Relaxed structures: Fm-3m Au(111) on Pm-3m Ti3AlN(111)

4 cells of Au(111) on 1 of Ti3AlN(111), with [1-10] along [10-1]; the film is strained by −0.1% and −0.1% in the plane and +0.1% along its normal. The learned potential PET-MAD placed the film on the substrate, for up to three pairs of terminations. DFT then relaxed up to 6 Å on each side of the interface, with the rest of the substrate held and the rest of the film rigid, and the same atoms of each slab alone.

The interface (5 Al, 20 Au, 5 N and 15 Ti atoms), relaxed in r2SCAN+rVV10:
45
Lattice="5.8119 0 0 -2.9059 5.0332 0 0 0 35.84" pbc="T T F"
N 0.003 0.003 6.853
Ti 1.464 0.846 7.727
Ti 4.35 0.847 7.728
Ti 2.907 3.345 7.721
Al 0.004 3.359 7.831
N 2.908 1.681 8.955
Al 0.003 0.004 10.179
Ti 2.911 0.003 10.163
Ti -1.451 2.52 10.158
Ti 1.456 2.522 10.166
N 0.001 3.356 11.348
Ti -0.001 1.683 12.544
Al 2.908 1.678 12.524
Ti -1.451 4.194 12.538
Ti 1.449 4.194 12.544
N -2.905 5.032 13.723
Ti 1.462 0.84 14.886
Ti 4.353 0.84 14.887
Ti 2.907 3.344 14.885
Al 0.001 3.353 14.932
N 2.907 1.675 16.09
Ti -1.429 2.531 17.204
Ti 1.43 2.526 17.206
Ti -0.004 4.999 17.203
Al 2.906 5.029 17.299
Au 0.004 1.679 19.399
Au 2.909 1.671 19.421
Au -1.439 4.181 19.405
Au 1.448 4.183 19.398
Au 1.432 0.839 21.828
Au 4.345 0.839 21.827
Au -0.017 3.357 21.824
Au 2.889 3.361 21.828
Au 2.85 0.023 24.191
Au 5.756 0.023 24.191
Au 1.397 2.54 24.191
Au 4.303 2.54 24.191
Au -0.056 1.697 26.564
Au 2.85 1.697 26.564
Au -1.509 4.213 26.564
Au 1.397 4.213 26.564
Au 1.399 0.859 28.994
Au 4.304 0.859 28.994
Au -0.054 3.376 28.994
Au 2.851 3.376 28.994

The slab of Pm-3m Ti3AlN(111) alone (5 Al, 5 N and 15 Ti atoms), relaxed in r2SCAN+rVV10:
25
Lattice="5.8119 0 0 -2.9059 5.0332 0 0 0 24" pbc="T T F"
N 0.003 0.003 6.74
Ti 1.464 0.846 7.614
Ti 4.35 0.847 7.615
Ti 2.907 3.345 7.608
Al 0.004 3.359 7.717
N 2.908 1.681 8.842
Ti 2.911 0.003 10.049
Ti -1.451 2.52 10.045
Al 0.003 0.004 10.066
Ti 1.456 2.522 10.053
N 0.001 3.356 11.235
Ti -0.004 1.682 12.429
Al 2.905 1.68 12.417
Ti -1.451 4.194 12.426
Ti 1.448 4.197 12.431
N 0 0.002 13.611
Ti 1.452 0.843 14.782
Ti 4.356 0.841 14.787
Al -0.004 3.359 14.848
Ti 2.902 3.357 14.783
N 2.902 1.681 15.976
Ti 2.899 0.008 17.08
Ti 1.447 2.518 17.076
Ti 4.349 2.517 17.082
Al -0.001 0 17.322

The strained slab of Fm-3m Au(111) alone (20 Au atoms), relaxed in r2SCAN+rVV10:
20
Lattice="5.8119 0 0 -2.9059 5.0332 0 0 0 23.04" pbc="T T F"
Au -0.038 1.695 6.792
Au 2.868 1.695 6.793
Au -1.49 4.212 6.792
Au 1.416 4.212 6.792
Au 1.435 0.837 9.179
Au 4.341 0.837 9.179
Au -0.018 3.353 9.179
Au 2.888 3.353 9.179
Au 1.446 2.501 11.528
Au 4.352 2.501 11.528
Au -0.007 5.018 11.528
Au 2.899 5.018 11.528
Au -0.007 1.658 13.901
Au 2.899 1.658 13.901
Au -1.46 4.175 13.901
Au 1.446 4.175 13.901
Au 1.448 0.821 16.331
Au 4.354 0.821 16.331
Au -0.005 3.337 16.331
Au 2.901 3.337 16.331

The interface (5 Al, 20 Au, 5 N and 15 Ti atoms), relaxed in r2SCAN+rVV10:
45
Lattice="5.8119 0 0 -2.9059 5.0332 0 0 0 35.84" pbc="T T F"
Al 2.914 1.683 7.133
Ti 0.007 1.688 7.31
Ti -1.438 4.198 7.315
Ti 1.454 4.198 7.306
N 0.001 0.005 8.448
Ti 1.453 0.842 9.62
Ti 4.362 0.842 9.624
Al 0.005 3.36 9.611
Ti 2.91 3.359 9.621
N 2.907 1.678 10.79
Al 0 0 11.971
Ti 2.906 0 11.971
Ti -1.453 2.517 11.971
Ti 1.453 2.517 11.971
N -0.006 3.354 13.152
Al 2.897 1.677 14.312
Ti 1.442 4.189 14.349
Ti -0.003 1.688 14.362
Ti -1.44 4.184 14.378
N 2.899 5.029 15.525
Ti 4.379 0.798 16.702
Ti 2.856 3.425 16.747
Ti 1.345 0.804 16.785
Al -0.033 3.352 16.798
N 2.88 1.672 17.339
Au -0.085 1.684 19.019
Au -1.543 4.201 19.043
Au 1.37 4.201 19.002
Au 2.82 1.682 19.471
Au 2.857 4.999 21.492
Au 1.372 2.504 21.606
Au 4.349 2.502 21.585
Au -0.043 4.963 21.578
Au 1.444 0.783 23.933
Au 4.35 0.783 23.933
Au -0.009 3.3 23.933
Au 2.897 3.3 23.933
Au -0.006 1.62 26.306
Au 2.9 1.62 26.306
Au -1.459 4.137 26.306
Au 1.447 4.137 26.306
Au 1.447 2.461 28.736
Au 4.353 2.461 28.736
Au -0.006 4.977 28.736
Au 2.9 4.977 28.736

The slab of Pm-3m Ti3AlN(111) alone (5 Al, 5 N and 15 Ti atoms), relaxed in r2SCAN+rVV10:
25
Lattice="5.8119 0 0 -2.9059 5.0332 0 0 0 24" pbc="T T F"
Al 2.914 1.683 6.741
Ti 0.007 1.688 6.919
Ti -1.438 4.198 6.924
Ti 1.454 4.198 6.915
N 0.001 0.005 8.056
Ti 1.453 0.842 9.228
Ti 4.362 0.842 9.232
Al 0.005 3.36 9.219
Ti 2.91 3.359 9.229
N 2.907 1.678 10.399
Al 0 0 11.579
Ti 2.906 0 11.579
Ti -1.453 2.517 11.579
Ti 1.453 2.517 11.579
N -0.002 3.356 12.767
Ti -0.003 1.672 13.947
Ti -1.459 4.196 13.949
Ti 1.455 4.197 13.948
Al 2.904 1.678 13.985
N 5.809 0 15.173
Al -0.002 3.355 16.281
Ti 1.422 0.822 16.396
Ti 4.387 0.822 16.399
Ti 2.905 3.39 16.397
N 2.903 1.678 17.21
